Relaxed point defects in SrAg2O2 (I41/amd)

Each is one defect in a periodic cell, named by the atoms that it adds and removes. Nearby atoms may have rearranged, and its site needn't be the most stable one. Unless it was free, the lattice is the bulk crystal's, which may come from another functional.

Rb in place of one Sr atom (Ag20O20RbSr9, charge +1), loosely relaxed in r2SCAN:
50
Lattice="8.4198 2.8066 -5.2949 -2.8066 8.4198 -5.2949 8.4198 2.8066 5.2949" pbc="T T T"
Sr 5.608 9.486 -9.231
O 5.596 9.817 -6.816
Sr 2.784 9.944 -6.667
O 8.517 7.131 -6.611
Sr 8.469 9.799 -6.591
Ag 11.208 11.346 -5.563
Ag 5.59 5.569 -5.305
Ag 5.388 8.352 -5.336
Ag -0.008 8.567 -5.261
Ag 5.746 11.109 -5.191
Ag 11.224 8.718 -4.812
O 2.838 9.919 -4.215
O 9.554 4.937 -4.131
O 8.364 10.222 -4.123
Sr 2.682 7.023 -3.993
Rb 8.099 7.305 -3.97
O 11.396 12.657 -3.858
O 10.543 6.031 -3.788
O 5.156 6.939 -3.795
O -0.172 7.152 -3.735
Ag 6.894 4.149 -3.104
Ag 1.429 4.3 -2.882
Ag 4.231 4.271 -2.741
Ag 9.779 9.877 -2.657
Ag 12.594 9.53 -2.567
Ag 4.22 9.688 -2.621
Ag 6.999 9.963 -2.501
Ag 9.359 4.04 -2.149
O 3.008 1.464 -1.562
O 2.635 6.848 -1.526
O 14.621 7.088 -1.531
Sr 10.879 6.881 -1.394
Sr 0.297 1.748 -1.255
Sr 5.61 6.865 -1.344
O 8.308 6.934 -1.314
O 5.601 4.135 -1.161
O 11.296 4.262 -1.12
O 11.133 9.496 -1.139
O 5.598 9.39 -1.05
Ag 3.039 3.412 -0.456
Ag 14.383 5.643 -0.08
Ag 8.322 8.469 0.093
Ag 8.434 5.552 0.182
O 11.319 7.025 0.96
O 5.498 6.759 1.146
Sr 11.369 4.285 1.288
Sr 5.939 4.062 1.352
O 8.555 4.098 1.646
Ag 4.171 1.46 2.574
Ag 7 6.966 2.595

Rb in place of one Sr atom (Ag20O20RbSr9, atomic moments summing to 0.7 μB), loosely relaxed in r2SCAN:
50
Lattice="8.4198 2.8066 -5.2949 -2.8066 8.4198 -5.2949 8.4198 2.8066 5.2949" pbc="T T T"
Ag 9.707 12.532 -7.956
O 5.382 9.651 -6.867
O 8.427 6.832 -6.601
Sr 8.224 9.578 -6.6
Sr 2.698 9.707 -6.632
Ag 10.999 11.329 -5.637
Ag 11.27 8.65 -5.26
Ag 5.66 5.581 -5.232
Ag 5.457 8.387 -5.197
Ag -0.269 8.557 -5.161
O 2.941 4.312 -4.217
O 2.754 9.712 -4.183
O 8.354 10.052 -4.22
Sr 2.806 6.995 -3.978
Sr 13.803 12.241 -4.001
Rb 8.539 7.036 -3.945
O 11.147 12.54 -3.838
O 11.461 6.169 -3.67
O 5.32 6.942 -3.683
O -0.522 7.153 -3.673
O 11.684 7.733 -3.455
Ag 7.009 3.991 -2.979
Ag 1.435 4.204 -2.797
Ag 9.635 3.916 -2.713
Ag 6.941 9.773 -2.706
Ag 9.75 9.879 -2.673
Ag 4.28 4.219 -2.637
Ag 4.142 9.638 -2.605
Ag 12.64 9.727 -2.46
O 2.695 1.237 -1.611
O 2.263 6.845 -1.647
O 14.363 7.012 -1.493
Sr 5.876 6.855 -1.313
Sr 11.005 6.891 -1.269
O 8.465 7.02 -1.257
O 5.678 4.106 -1.12
O 11.109 4.282 -1.122
O 5.605 9.449 -1.127
O 11.078 9.873 -1.073
Ag 2.797 3.086 -0.518
Ag 8.332 2.805 -0.222
Ag 14.143 5.616 0.027
Ag 8.428 5.573 0.214
Ag 8.332 8.501 0.197
O 5.461 6.89 1.095
Sr 11.22 4.12 1.267
Sr 5.585 4.007 1.352
O 8.384 3.981 1.529
Ag 7.002 6.868 2.483
Sr 8.446 4.242 3.874

Rb in place of one Sr atom (Ag48O48RbSr23, charge -1), relaxed in r2SCAN:
120
Lattice="-8.4198 -8.4198 -5.2949 8.4198 -8.4198 -5.2949 5.6132 -5.6132 10.5898" pbc="T T T"
O 0.009 -15.823 -9.53
Ag 1.398 -15.524 -7.993
Sr -2.656 -12.633 -6.624
O 0.002 -12.645 -6.606
Sr 2.668 -12.641 -6.61
O 2.763 -15.328 -6.417
Ag 0.024 -16.853 -5.308
Ag 5.615 -14.032 -5.27
Ag 5.599 -11.221 -5.319
Ag 0.002 -14.055 -5.101
Ag 0.004 -11.221 -5.118
O 2.691 -18.215 -4.269
O 2.829 -12.71 -4.177
O -2.815 -12.641 -4.194
O -2.802 -7.089 -4.2
O 2.792 -7.056 -4.201
Sr 2.819 -15.42 -3.969
Sr 8.417 -9.898 -4.009
Sr -2.835 -9.801 -3.991
Sr 2.842 -9.791 -3.987
O -5.503 -9.841 -3.793
O 5.505 -9.812 -3.784
O 0.034 -15.547 -3.668
O 5.55 -15.45 -3.746
O -0.004 -9.715 -3.711
Ag 4.19 -18.254 -2.847
Ag 7.022 -7.088 -2.721
Ag -4.21 -12.627 -2.649
Ag -1.407 -12.633 -2.642
Ag 1.42 -12.642 -2.626
Ag 4.224 -12.587 -2.624
Ag 7.016 -12.633 -2.626
Ag -1.415 -7.074 -2.635
Ag 1.401 -7.069 -2.633
Ag -4.217 -6.983 -2.644
Ag 4.211 -6.961 -2.648
O -2.836 -9.848 -1.556
O 2.792 -9.803 -1.56
O 8.467 -9.819 -1.583
O 2.893 -15.479 -1.517
O 2.641 -4.259 -1.526
O -2.655 -4.234 -1.52
Sr -5.612 -9.845 -1.369
O 5.594 -18.259 -1.33
Sr 5.601 -15.631 -1.326
Sr -0.006 -15.422 -1.276
Sr 0.001 -9.834 -1.319
Sr 5.609 -9.763 -1.35
Sr -0.009 -4.27 -1.31
O -0.004 -12.647 -1.089
O 5.629 -12.298 -1.114
O -0.014 -7.131 -1.088
O 5.664 -6.892 -1.138
Ag 2.854 -14.027 -0.008
Ag 8.374 -14.04 -0.008
Ag -2.808 -11.242 0.006
Ag 2.79 -11.226 -0.028
Ag 8.441 -11.233 -0.039
Ag -2.83 -8.418 -0.026
Ag 2.811 -8.419 0.005
Ag 2.796 -5.628 0.031
Ag 2.814 -2.818 -0.042
Ag 2.72 -16.834 0.066
O 5.616 -15.043 1.035
O -0.012 -15.316 1.143
O 0.122 -9.816 1.078
O 5.61 -9.68 1.088
O 0.001 -4.403 1.134
Rb 5.618 -18.239 1.333
Sr 0.027 -12.661 1.347
Sr 11.183 -12.652 1.333
Sr 5.619 -12.532 1.277
Sr 0.005 -7.034 1.333
Sr 5.592 -7.002 1.306
O 2.757 -12.608 1.544
O 8.471 -12.612 1.537
O 2.45 -18.235 1.586
O 8.777 -18.229 1.596
O -2.779 -12.648 1.557
O 2.86 -7.035 1.579
Ag -1.39 -9.839 2.482
Ag 4.21 -15.34 2.557
Ag 7.003 -15.34 2.576
Ag 4.217 -9.781 2.646
Ag 7.015 -9.765 2.64
Ag 1.401 -15.457 2.688
Ag 9.807 -15.447 2.667
Ag 1.421 -9.826 2.709
Ag 9.809 -9.808 2.667
Ag 1.4 -4.268 2.672
O 5.631 -12.603 3.717
O 5.596 -7.017 3.75
O -0.072 -12.558 3.778
O 11.319 -12.561 3.764
O -0.085 -7.071 3.771
Sr 2.836 -12.597 3.97
Sr 8.387 -12.593 3.96
Sr -2.811 -12.474 3.977
Sr 2.835 -7.005 4.001
O 2.88 -15.527 4.165
O 8.351 -15.515 4.169
O 2.851 -9.853 4.23
O 8.395 -9.834 4.216
O 2.816 -4.194 4.199
Ag 5.617 -14.03 5.246
Ag -0.016 -14.034 5.258
Ag 11.244 -14.016 5.261
Ag 5.612 -11.229 5.284
Ag 11.146 -11.208 5.349
Ag 5.611 -8.422 5.297
Ag 5.615 -5.62 5.305
Ag 0.088 -11.221 5.377
Ag 0.091 -8.425 5.353
O 2.804 -6.881 6.417
Sr 2.873 -9.837 6.672
Sr 8.346 -9.849 6.663
O 5.607 -9.836 6.832
Ag 4.199 -7.022 7.966
Ag 7.008 -7.036 7.983
O 5.594 -7.273 9.489
